Relaxed crystal structures

TiCl3 (C2/c), relaxed in r2SCAN+U+rVV10:
{"group": "C2/c", "cell": {"a": 6.107, "b": 10.848, "c": 11.641, "beta": 90.58}, "sites": [["Ti", "4e", 0, 0.0062, 0.25], ["Ti", "4e", 0, 0.3279, 0.25], ["Cl", "8f", 0.149, 0.1672, 0.1291], ["Cl", "8f", 0.1809, 0.1564, 0.6315], ["Cl", "8f", 0.1805, 0.4906, 0.1317]]}

Na3TiCl6 (P21/c), relaxed in r2SCAN+U+rVV10:
{"group": "P2_1/n", "cell": {"a": 6.556, "b": 7.05, "c": 9.678, "beta": 90.74}, "sites": [["Ti", "2a", 0, 0, 0], ["Na", "2d", 0, 0, 0.5], ["Na", "4e", 0.5365, 0.9103, 0.2454], ["Cl", "4e", 0.1387, 0.0501, 0.2323], ["Cl", "4e", 0.6947, 0.1758, 0.0651], ["Cl", "4e", 0.161, 0.2954, 0.9302]]}

NaTiCl3 (Pnma), relaxed in r2SCAN+U+rVV10:
{"group": "Pbnm", "cell": {"a": 6.515, "b": 6.973, "c": 9.614}, "sites": [["Ti", "4b", 0.5, 0, 0], ["Na", "4c", 0.9652, 0.0885, 0.25], ["Cl", "4c", 0.1339, 0.4586, 0.25], ["Cl", "8d", 0.679, 0.3129, 0.0664]]}

LiTiCl3 (Fddd), relaxed in r2SCAN+U+rVV10:
{"group": "Fddd", "origin": 2, "cell": {"a": 7.229, "b": 10.396, "c": 21.996}, "sites": [["Ti", "16g", 0.125, 0.125, 0.7091], ["Li", "16g", 0.125, 0.125, 0.875], ["Cl", "16e", 0.8685, 0.125, 0.125], ["Cl", "32h", 0.632, 0.3697, 0.0442]]}

LiTi2Cl6 (C2), relaxed in r2SCAN+U+rVV10:
{"group": "C2", "cell": {"a": 7.264, "b": 10.139, "c": 11.297, "beta": 107.6}, "sites": [["Li", "4c", 0.0779, 0, 0.1681], ["Ti", "4c", 0.0787, 0.4963, 0.1723], ["Ti", "4c", 0.0831, 0.7386, 0.6663], ["Cl", "4c", 0.085, 0.7441, 0.178], ["Cl", "4c", 0.0911, 0.9843, 0.6726], ["Cl", "4c", 0.0984, 0.2456, 0.1754], ["Cl", "4c", 0.0981, 0.4974, 0.6707], ["Cl", "4c", 0.2293, 0.7399, 0.5002], ["Cl", "4c", 0.2429, 0.4938, 0.9993]]}

LiTi2Cl6 (C2), relaxed in r2SCAN+U+rVV10:
{"group": "C2", "cell": {"a": 10.11, "b": 7.274, "c": 11.9, "beta": 115.45}, "sites": [["Li", "4c", 0.092, 0.996, 0.1681], ["Ti", "4c", 0.5905, 0.9986, 0.1708], ["Ti", "4c", 0.9134, 0.7619, 0.334], ["Cl", "4c", 0.8408, 1.0018, 0.1768], ["Cl", "4c", 0.3407, 0.0171, 0.1744], ["Cl", "4c", 0.1569, 0.7537, 0.328], ["Cl", "4c", 0.67, 0.7476, 0.3286], ["Cl", "2b", 0, 0.9921, 0.5], ["Cl", "2b", 0, 0.5323, 0.5], ["Cl", "2a", 0, 0.7455, 0], ["Cl", "2a", 0, 0.2563, 0]]}

NaTiCl3 (Fddd), relaxed in r2SCAN+U+rVV10:
{"group": "Fddd", "origin": 2, "cell": {"a": 7.695, "b": 10.92, "c": 22.549}, "sites": [["Ti", "16g", 0.125, 0.125, 0.7089], ["Na", "16g", 0.125, 0.125, 0.8792], ["Cl", "16e", 0.8522, 0.125, 0.125], ["Cl", "32h", 0.6365, 0.3603, 0.0387]]}

Li2TiCl4 (Imma), relaxed in r2SCAN+U+rVV10:
{"group": "Imma", "cell": {"a": 7.315, "b": 7.453, "c": 10.428}, "sites": [["Ti", "4a", 0, 0, 0], ["Li", "4d", 0.25, 0.25, 0.75], ["Li", "4e", 0, 0.25, 0.3626], ["Cl", "8h", 0, 0.9852, 0.2425], ["Cl", "8i", 0.2418, 0.25, 0.9967]]}

LiTiCl3 (C222), relaxed in r2SCAN+U+rVV10:
{"group": "C222", "cell": {"a": 7.215, "b": 10.444, "c": 10.956}, "sites": [["Ti", "4i", 0, 0, 0.1683], ["Ti", "4k", 0.25, 0.25, 0.334], ["Li", "4k", 0.25, 0.25, -0.0001], ["Li", "2d", 0, 0, 0.5], ["Li", "2c", 0.5, 0, 0.5], ["Cl", "4e", 0.2446, 0, 0], ["Cl", "4h", 0, 0.2548, 0.5], ["Cl", "8l", 0.0076, 0.2437, 0.1622], ["Cl", "8l", 0.2428, 0.0069, 0.339]]}

LiTiCl3 (F222), relaxed in r2SCAN+U+rVV10:
{"group": "F222", "cell": {"a": 7.34, "b": 10.109, "c": 21.983}, "sites": [["Ti", "8g", 0, 0, 0.4181], ["Ti", "8h", 0.25, 0.25, 0.3365], ["Li", "8g", 0, 0, 0.0764], ["Li", "8g", 0, 0, 0.2514], ["Cl", "8e", 0.2533, 0, 0], ["Cl", "8j", 0.4851, 0.25, 0.25], ["Cl", "16k", 0.0056, 0.2512, 0.4145], ["Cl", "16k", 0.247, -0.0034, 0.3331]]}

LiTiCl3 (F222), relaxed in r2SCAN+U+rVV10:
{"group": "F222", "cell": {"a": 7.182, "b": 10.596, "c": 22.336}, "sites": [["Ti", "8g", 0, 0, 0.4141], ["Ti", "8h", 0.25, 0.25, 0.3324], ["Li", "8f", 0, 0.1483, 0], ["Li", "8g", 0, 0, 0.2502], ["Cl", "8e", 0.2542, 0, 0], ["Cl", "8j", 0.4957, 0.25, 0.25], ["Cl", "16k", -0.0004, 0.2382, 0.4126], ["Cl", "16k", 0.2439, 0.0084, 0.33]]}
